Relaxed surfaces of Ge3Se4 (R-3m)

Miller indices refer to the conventional cell with roughly a = 3.9 Å, c = 36.4 Å. A slab's termination, or an adsorbate's site, needn't be the most stable one. Unless it was free, the lattice is the bulk crystal's, which may come from another functional.

A (0001) slab (Ge3Se4), relaxed in r2SCAN+rVV10:
7
Lattice="3.7847 0 0 -1.8923 3.2776 0 0 0 23.404" pbc="T T F"
Se 0 0 6.909
Ge 0 2.185 8.272
Se 1.892 1.093 10.149
Ge 0 0 11.702
Se 0 2.185 13.255
Ge 1.892 1.093 15.132
Se 0 0 16.495
